Relaxed crystal structures

KLiMoO4 (Cc), relaxed in r2SCAN:
{"group": "Cc", "cell": {"a": 5.421, "b": 9.369, "c": 9.139, "beta": 91.16}, "sites": [["K", "4a", 0, 0.0001, 0], ["Li", "4a", 0.537, 0.1936, 0.1571], ["Mo", "4a", 0.5406, 0.1506, 0.7695], ["O", "4a", 0.6127, 0.1994, 0.9521], ["O", "4a", 0.2165, 0.1448, 0.7411], ["O", "4a", 0.6822, 0.273, 0.6508], ["O", "4a", 0.6672, -0.0209, 0.7395]]}

KLiMoO4 (P1), relaxed in r2SCAN:
{"group": "P1", "cell": {"a": 5.639, "b": 5.702, "c": 5.863, "alpha": 58.54, "beta": 60.01, "gamma": 59.41}, "sites": [["K", "1a", 0.75, 0.75, 0.75], ["Li", "1a", 0.2345, 0.2366, 0.2702], ["Mo", "1a", -0.0144, -0.0125, 0.0187], ["O", "1a", 0.0717, 0.226, 0.049], ["O", "1a", 0.6368, 0.9715, 0.2544], ["O", "1a", 0.245, 0.6347, 0.1041], ["O", "1a", -0.0087, 0.1176, 0.6687]]}

KLiSeO4 (Cc), relaxed in r2SCAN:
{"group": "Cc", "cell": {"a": 5.474, "b": 8.837, "c": 8.749, "beta": 90.34}, "sites": [["K", "4a", 0.96, 1.008, 0], ["Li", "4a", 0.472, 0.1574, 0.1649], ["Se", "4a", 0.4726, 0.183, 0.7761], ["O", "4a", 0.366, 0.1773, 0.9515], ["O", "4a", 0.2432, 0.2013, 0.6555], ["O", "4a", 0.6557, 0.3301, 0.7614], ["O", "4a", 0.628, 0.0276, 0.7385]]}

KLiSeO3 (Cc), relaxed in r2SCAN:
{"group": "Cc", "cell": {"a": 5.23, "b": 8.874, "c": 8.854, "beta": 93.94}, "sites": [["K", "4a", 0.96, 0.003, 0], ["Li", "4a", 0.4648, 0.1358, 0.1731], ["Se", "4a", 0.4645, 0.1883, 0.7793], ["O", "4a", 0.4409, 0.177, 0.9684], ["O", "4a", 0.6623, 0.3374, 0.7657], ["O", "4a", 0.6495, 0.0391, 0.7382]]}

KLiSeO3 (Cc), relaxed in LDA:
{"group": "Cc", "cell": {"a": 5.102, "b": 8.59, "c": 8.673, "beta": 94.37}, "sites": [["K", "4a", 0.96, 0.004, 0], ["Li", "4a", 0.4669, 0.1384, 0.1731], ["Se", "4a", 0.4601, 0.1903, 0.7759], ["O", "4a", 0.4283, 0.1793, 0.9679], ["O", "4a", 0.6618, 0.345, 0.7662], ["O", "4a", 0.6561, 0.0383, 0.7374]]}

K2Li2(SeO3)(SeO4) (P1), relaxed in r2SCAN:
{"group": "P1", "cell": {"a": 5.404, "b": 5.145, "c": 8.678, "alpha": 91.59, "beta": 92.09, "gamma": 59.79}, "sites": [["K", "1a", 0.955, 0.01, 0], ["K", "1a", 0.9661, 0.9867, 0.4978], ["Li", "1a", 0.632, 0.6879, 0.6601], ["Li", "1a", 0.3156, 0.2783, 0.1842], ["Se", "1a", 0.3044, 0.3648, 0.7871], ["Se", "1a", 0.6367, 0.6244, 0.2637], ["O", "1a", 0.2326, 0.3533, 0.9694], ["O", "1a", 0.0394, 0.3936, 0.6772], ["O", "1a", 0.3384, 0.6633, 0.7704], ["O", "1a", 0.6072, 0.0602, 0.743], ["O", "1a", 0.5459, 0.6492, 0.449], ["O", "1a", 0.9795, 0.3375, 0.2629], ["O", "1a", 0.6676, 0.9324, 0.2353]]}

KLiSeO3 (Cmc21), relaxed in r2SCAN:
{"group": "Cmc2_1", "cell": {"a": 5.904, "b": 9.813, "c": 6.108}, "sites": [["K", "4a", 0, 0.6087, 0.93], ["Li", "4a", 0, 0.9314, 0.8981], ["Se", "4a", 0, 0.2666, 0.9156], ["O", "4a", 0, 0.1152, 0.0539], ["O", "8b", 0.2222, 0.3532, 1.0265]]}

K2Li2(SeO3)(SeO4) (Pc), relaxed in r2SCAN:
{"group": "Pn", "cell": {"a": 5.454, "b": 8.891, "c": 8.79, "beta": 91.22}, "sites": [["K", "2a", 0.96, 0.7502, 0], ["K", "2a", 0.4953, 0.2517, -0.0007], ["Li", "2a", 0.4554, 0.8797, 0.1678], ["Li", "2a", 1.0109, 0.4052, 0.1667], ["Se", "2a", 0.4894, 0.9269, 0.7856], ["Se", "2a", 1.0025, 0.4371, 0.7827], ["O", "2a", 0.5446, 0.9301, 0.9759], ["O", "2a", 0.643, 0.0823, 0.7323], ["O", "2a", 0.6642, 0.7821, 0.7253], ["O", "2a", 0.8866, 0.4384, 0.9543], ["O", "2a", 0.7782, 0.4496, 0.6555], ["O", "2a", 0.1916, 0.5804, 0.7659], ["O", "2a", 0.1537, 0.2785, 0.757]]}
